Relaxed structures from a DFT study of the step H* + H* → H2(g) (at neighbouring atoms of two dimers in one row (Si-H and Ge-H)) on otherwise clean Si(001)-2×1

They can include metastable forms, forms that only their symmetry keeps from distorting, and reference structures, such as a clean host or a free molecule. Many lattices were held, and may come from another functional. Learned potentials proposed many of the starting structures, and made any amorphous part.

A slab (1 Ge, 34 H and 111 Si atoms), relaxed in r2SCAN+rVV10 with the first 64 atoms held:
146
Lattice="15.3748 0 0 0 15.3748 0 0 0 20" pbc="T T F"
H 1.922 0.789 4.75
H 5.766 0.789 4.75
H 9.609 0.789 4.75
H 13.453 0.789 4.75
H 1.922 3.055 4.75
H 5.766 3.055 4.75
H 9.609 3.055 4.75
H 13.453 3.055 4.75
H 1.922 4.633 4.75
H 5.766 4.633 4.75
H 9.609 4.633 4.75
H 13.453 4.633 4.75
H 1.922 6.899 4.75
H 5.766 6.899 4.75
H 9.609 6.899 4.75
H 13.453 6.899 4.75
H 1.922 8.476 4.75
H 5.766 8.476 4.75
H 9.609 8.476 4.75
H 13.453 8.476 4.75
H 1.922 10.742 4.75
H 5.766 10.742 4.75
H 9.609 10.742 4.75
H 13.453 10.742 4.75
H 1.922 12.32 4.75
H 5.766 12.32 4.75
H 9.609 12.32 4.75
H 13.453 12.32 4.75
H 1.922 14.586 4.75
H 5.766 14.586 4.75
H 9.609 14.586 4.75
H 13.453 14.586 4.75
Si 1.922 1.922 5.718
Si 5.766 1.922 5.718
Si 9.609 1.922 5.718
Si 13.453 1.922 5.718
Si 1.922 5.766 5.718
Si 5.766 5.766 5.718
Si 9.609 5.766 5.718
Si 13.453 5.766 5.718
Si 1.922 9.609 5.718
Si 5.766 9.609 5.718
Si 9.609 9.609 5.718
Si 13.453 9.609 5.718
Si 1.922 13.453 5.718
Si 5.766 13.453 5.718
Si 9.609 13.453 5.718
Si 13.453 13.453 5.718
Si 0 1.922 7.077
Si 3.844 1.922 7.077
Si 7.687 1.922 7.077
Si 11.531 1.922 7.077
Si 0 5.766 7.077
Si 3.844 5.766 7.077
Si 7.687 5.766 7.077
Si 11.531 5.766 7.077
Si 0 9.609 7.077
Si 3.844 9.609 7.077
Si 7.687 9.609 7.077
Si 11.531 9.609 7.077
Si 0 13.453 7.077
Si 3.844 13.453 7.077
Si 7.687 13.453 7.077
Si 11.531 13.453 7.077
Si 3.902 0.003 8.426
Si 7.672 0.001 8.434
Si 11.586 -0.001 8.436
Si 15.355 0.001 8.435
Si 3.863 3.843 8.435
Si 7.628 3.845 8.434
Si 11.544 3.842 8.435
Si 15.316 3.842 8.426
Si 3.904 7.686 8.427
Si 7.669 7.688 8.434
Si 11.582 7.689 8.436
Si 15.358 7.687 8.432
Si 3.865 11.531 8.434
Si 7.641 11.528 8.438
Si 11.553 11.53 8.433
Si 15.317 11.532 8.427
Si 1.951 0.001 9.687
Si 1.892 3.843 9.687
Si 9.58 3.844 9.7
Si 1.952 7.686 9.687
Si 9.629 7.692 9.705
Si 1.895 11.532 9.687
Si 9.597 11.513 9.706
Si 9.632 15.367 9.705
Si 5.787 0.011 9.876
Si 13.477 0 9.89
Si 5.74 3.847 9.891
Si 13.429 3.836 9.877
Si 5.785 7.681 9.882
Si 13.477 7.688 9.881
Si 5.746 11.53 9.885
Si 13.434 11.538 9.882
Si 1.921 1.922 11.013
Si 9.604 1.919 11.028
Si 1.924 5.765 11.012
Si 9.573 5.769 11.016
Si 1.924 9.609 11.01
Si 9.604 9.601 11.043
Si 9.636 13.437 11.016
Si 1.921 13.454 11.012
Si 5.765 1.924 11.298
Si 13.453 1.924 11.297
Si 5.773 5.765 11.302
Si 13.473 5.758 11.274
Si 5.756 9.604 11.284
Si 13.471 9.611 11.279
Si 5.748 13.466 11.273
Si 13.451 13.456 11.298
Si 3.736 1.818 12.548
Si 0.106 2.029 12.549
Si 0.111 5.654 12.547
Si 7.804 5.704 12.549
Si 11.441 5.795 12.501
Si 3.74 5.873 12.544
Si 3.737 9.501 12.543
Si 7.781 9.585 12.521
Si 11.451 9.612 12.526
Si 0.112 9.719 12.543
Si 0.106 13.347 12.544
Si 7.783 13.448 12.494
Si 11.421 13.525 12.542
Si 3.735 13.566 12.546
Si 11.427 1.821 12.557
Si 7.784 2.05 12.567
Si 0.99 0 13.281
Si 8.715 0.051 13.283
Si 2.853 3.847 13.282
Si 10.495 3.822 13.288
Si 0.987 7.687 13.278
Si 2.858 11.533 13.276
Si 8.366 7.66 13.732
Si 10.765 7.692 13.686
Si 10.861 11.556 13.68
Ge 8.425 11.527 13.778
Si 3.215 0.004 14.007
Si 0.628 3.842 14.008
Si 8.28 3.873 13.998
Si 3.211 7.687 13.999
Si 0.634 11.533 14
Si 10.93 15.365 13.979
H 7.863 7.676 15.135
H 7.865 11.564 15.207

A slab (1 Ge, 34 H and 111 Si atoms), relaxed in rev-vdW-DF2 with the first 64 atoms held:
146
Lattice="15.3748 0 0 0 15.3748 0 0 0 20" pbc="T T F"
H 1.922 0.789 4.75
H 5.766 0.789 4.75
H 9.609 0.789 4.75
H 13.453 0.789 4.75
H 1.922 3.055 4.75
H 5.766 3.055 4.75
H 9.609 3.055 4.75
H 13.453 3.055 4.75
H 1.922 4.633 4.75
H 5.766 4.633 4.75
H 9.609 4.633 4.75
H 13.453 4.633 4.75
H 1.922 6.899 4.75
H 5.766 6.899 4.75
H 9.609 6.899 4.75
H 13.453 6.899 4.75
H 1.922 8.476 4.75
H 5.766 8.476 4.75
H 9.609 8.476 4.75
H 13.453 8.476 4.75
H 1.922 10.742 4.75
H 5.766 10.742 4.75
H 9.609 10.742 4.75
H 13.453 10.742 4.75
H 1.922 12.32 4.75
H 5.766 12.32 4.75
H 9.609 12.32 4.75
H 13.453 12.32 4.75
H 1.922 14.586 4.75
H 5.766 14.586 4.75
H 9.609 14.586 4.75
H 13.453 14.586 4.75
Si 1.922 1.922 5.718
Si 5.766 1.922 5.718
Si 9.609 1.922 5.718
Si 13.453 1.922 5.718
Si 1.922 5.766 5.718
Si 5.766 5.766 5.718
Si 9.609 5.766 5.718
Si 13.453 5.766 5.718
Si 1.922 9.609 5.718
Si 5.766 9.609 5.718
Si 9.609 9.609 5.718
Si 13.453 9.609 5.718
Si 1.922 13.453 5.718
Si 5.766 13.453 5.718
Si 9.609 13.453 5.718
Si 13.453 13.453 5.718
Si 0 1.922 7.077
Si 3.844 1.922 7.077
Si 7.687 1.922 7.077
Si 11.531 1.922 7.077
Si 0 5.766 7.077
Si 3.844 5.766 7.077
Si 7.687 5.766 7.077
Si 11.531 5.766 7.077
Si 0 9.609 7.077
Si 3.844 9.609 7.077
Si 7.687 9.609 7.077
Si 11.531 9.609 7.077
Si 0 13.453 7.077
Si 3.844 13.453 7.077
Si 7.687 13.453 7.077
Si 11.531 13.453 7.077
Si 3.9 0.003 8.437
Si 7.671 0.001 8.444
Si 11.585 -0.001 8.448
Si 15.354 0.001 8.445
Si 3.863 3.843 8.446
Si 7.626 3.845 8.445
Si 11.543 3.842 8.444
Si 15.316 3.842 8.438
Si 3.904 7.685 8.439
Si 7.67 7.689 8.448
Si 11.582 7.69 8.448
Si 15.359 7.687 8.443
Si 3.865 11.531 8.444
Si 11.553 11.529 8.445
Si 15.317 11.532 8.439
Si 7.642 11.527 8.451
Si 1.948 0.001 9.711
Si 1.894 3.843 9.711
Si 9.58 3.844 9.72
Si 1.951 7.686 9.711
Si 9.632 7.692 9.733
Si 1.897 11.532 9.711
Si 9.601 11.512 9.733
Si 9.63 15.368 9.727
Si 5.786 0.013 9.893
Si 13.477 0.002 9.907
Si 5.738 3.848 9.91
Si 13.428 3.836 9.893
Si 5.785 7.68 9.901
Si 13.478 7.687 9.898
Si 5.745 11.53 9.904
Si 13.434 11.539 9.9
Si 1.921 1.922 11.048
Si 1.924 5.764 11.048
Si 1.924 9.609 11.045
Si 9.631 13.438 11.049
Si 1.92 13.454 11.047
Si 9.603 1.92 11.061
Si 9.571 5.766 11.05
Si 9.598 9.601 11.089
Si 5.764 1.924 11.322
Si 13.452 1.925 11.321
Si 5.773 5.765 11.33
Si 13.474 5.757 11.297
Si 5.751 9.604 11.31
Si 13.473 9.611 11.303
Si 5.743 13.468 11.296
Si 13.451 13.457 11.321
Si 11.446 5.8 12.54
Si 7.771 13.453 12.534
Si 3.741 1.809 12.59
Si 11.431 1.815 12.596
Si 0.1 2.038 12.59
Si 7.777 2.064 12.608
Si 0.104 5.644 12.59
Si 7.799 5.695 12.59
Si 3.745 5.882 12.588
Si 3.74 9.492 12.587
Si 7.766 9.581 12.567
Si 11.464 9.61 12.574
Si 0.107 9.728 12.586
Si 0.099 13.338 12.585
Si 11.426 13.539 12.578
Si 3.739 13.576 12.589
Si 0.989 0 13.324
Si 8.719 0.06 13.326
Si 2.852 3.846 13.326
Si 10.492 3.823 13.334
Si 0.987 7.686 13.322
Si 2.856 11.533 13.321
Si 10.874 11.563 13.726
Si 8.363 7.653 13.777
Si 10.781 7.691 13.76
Ge 8.419 11.529 13.83
Si 3.23 0.004 14.092
Si 0.611 3.841 14.094
Si 8.259 3.876 14.087
Si 3.226 7.686 14.087
Si 0.615 11.534 14.087
Si 10.951 15.368 14.06
H 7.848 7.667 15.191
H 7.854 11.57 15.274

A slab (1 Ge, 34 H and 111 Si atoms), relaxed in PBEsol with the first 64 atoms held:
146
Lattice="15.3748 0 0 0 15.3748 0 0 0 20" pbc="T T F"
H 1.922 0.789 4.75
H 5.766 0.789 4.75
H 9.609 0.789 4.75
H 13.453 0.789 4.75
H 1.922 3.055 4.75
H 5.766 3.055 4.75
H 9.609 3.055 4.75
H 13.453 3.055 4.75
H 1.922 4.633 4.75
H 5.766 4.633 4.75
H 9.609 4.633 4.75
H 13.453 4.633 4.75
H 1.922 6.899 4.75
H 5.766 6.899 4.75
H 9.609 6.899 4.75
H 13.453 6.899 4.75
H 1.922 8.476 4.75
H 5.766 8.476 4.75
H 9.609 8.476 4.75
H 13.453 8.476 4.75
H 1.922 10.742 4.75
H 5.766 10.742 4.75
H 9.609 10.742 4.75
H 13.453 10.742 4.75
H 1.922 12.32 4.75
H 5.766 12.32 4.75
H 9.609 12.32 4.75
H 13.453 12.32 4.75
H 1.922 14.586 4.75
H 5.766 14.586 4.75
H 9.609 14.586 4.75
H 13.453 14.586 4.75
Si 1.922 1.922 5.718
Si 5.766 1.922 5.718
Si 9.609 1.922 5.718
Si 13.453 1.922 5.718
Si 1.922 5.766 5.718
Si 5.766 5.766 5.718
Si 9.609 5.766 5.718
Si 13.453 5.766 5.718
Si 1.922 9.609 5.718
Si 5.766 9.609 5.718
Si 9.609 9.609 5.718
Si 13.453 9.609 5.718
Si 1.922 13.453 5.718
Si 5.766 13.453 5.718
Si 9.609 13.453 5.718
Si 13.453 13.453 5.718
Si 0 1.922 7.077
Si 3.844 1.922 7.077
Si 7.687 1.922 7.077
Si 11.531 1.922 7.077
Si 0 5.766 7.077
Si 3.844 5.766 7.077
Si 7.687 5.766 7.077
Si 11.531 5.766 7.077
Si 0 9.609 7.077
Si 3.844 9.609 7.077
Si 7.687 9.609 7.077
Si 11.531 9.609 7.077
Si 0 13.453 7.077
Si 3.844 13.453 7.077
Si 7.687 13.453 7.077
Si 11.531 13.453 7.077
Si 3.905 0.004 8.424
Si 7.671 0.001 8.43
Si 11.589 0 8.437
Si 15.357 0.001 8.432
Si 3.861 3.844 8.433
Si 7.619 3.845 8.432
Si 11.541 3.842 8.433
Si 15.31 3.842 8.426
Si 3.911 7.685 8.427
Si 7.674 7.689 8.436
Si 11.585 7.689 8.438
Si 15.36 7.687 8.431
Si 3.865 11.531 8.432
Si 7.64 11.527 8.441
Si 11.552 11.528 8.432
Si 15.313 11.533 8.427
Si 1.952 0.001 9.687
Si 1.89 3.843 9.686
Si 9.575 3.844 9.695
Si 1.955 7.685 9.686
Si 9.634 7.69 9.714
Si 1.895 11.532 9.685
Si 9.6 11.503 9.711
Si 9.631 15.368 9.702
Si 5.789 0.015 9.871
Si 13.482 0.004 9.886
Si 5.733 3.85 9.891
Si 13.424 3.836 9.874
Si 5.791 7.679 9.881
Si 13.483 7.686 9.88
Si 5.742 11.529 9.884
Si 13.431 11.538 9.88
Si 1.92 1.923 11.016
Si 9.601 1.919 11.028
Si 1.924 5.765 11.016
Si 9.574 5.763 11.021
Si 1.926 9.609 11.011
Si 9.631 13.434 11.011
Si 1.921 13.454 11.015
Si 9.601 9.598 11.066
Si 5.765 1.925 11.29
Si 13.452 1.927 11.29
Si 5.776 5.766 11.301
Si 13.479 5.756 11.267
Si 5.75 9.602 11.28
Si 13.483 9.612 11.272
Si 5.738 13.47 11.261
Si 13.455 13.458 11.287
Si 3.74 1.802 12.544
Si 11.428 1.811 12.548
Si 0.1 2.048 12.546
Si 0.109 5.634 12.548
Si 7.803 5.688 12.55
Si 11.451 5.804 12.496
Si 3.745 5.891 12.542
Si 3.737 9.484 12.542
Si 7.764 9.58 12.528
Si 11.475 9.602 12.532
Si 0.115 9.738 12.543
Si 0.103 13.33 12.54
Si 7.769 13.453 12.478
Si 3.736 13.587 12.546
Si 11.428 13.563 12.525
Si 7.777 2.079 12.564
Si 0.999 0.002 13.229
Si 8.728 0.067 13.225
Si 2.843 3.848 13.232
Si 10.479 3.826 13.24
Si 0.998 7.685 13.229
Si 2.847 11.535 13.226
Si 10.841 11.569 13.595
Si 8.373 7.65 13.719
Si 10.771 7.69 13.695
Ge 8.42 11.532 13.758
Si 3.208 0.008 14.031
Si 10.928 -0.001 14.002
Si 0.633 3.839 14.034
Si 8.278 3.878 14.033
Si 3.206 7.687 14.024
Si 0.638 11.536 14.026
H 7.878 7.661 15.141
H 7.905 11.585 15.212
